Relaxed crystal structures

YNbGe (P4/nmm), relaxed in r2SCAN+rVV10:
{"group": "P4/nmm", "origin": 2, "cell": {"a": 4.003, "c": 7.876}, "sites": [["Y", "2c", 0.25, 0.25, 0.3535], ["Nb", "2a", 0.75, 0.25, 0], ["Ge", "2c", 0.25, 0.25, 0.7574]]}

Ti2Ge (I4/mcm), relaxed in r2SCAN+rVV10:
{"group": "I4/mcm", "cell": {"a": 6.168, "c": 5.051}, "sites": [["Ge", "4a", 0, 0, 0.25], ["Ti", "8h", 0.1516, 0.6516, 0]]}

Zr5Ge3 (P63/mcm), relaxed in r2SCAN+rVV10:
{"group": "P6_3/mcm", "cell": {"a": 8.064, "c": 5.595}, "sites": [["Zr", "4d", "1/3", "2/3", 0], ["Zr", "6g", 0.2537, 0, 0.25], ["Ge", "6g", 0.6122, 0, 0.25]]}
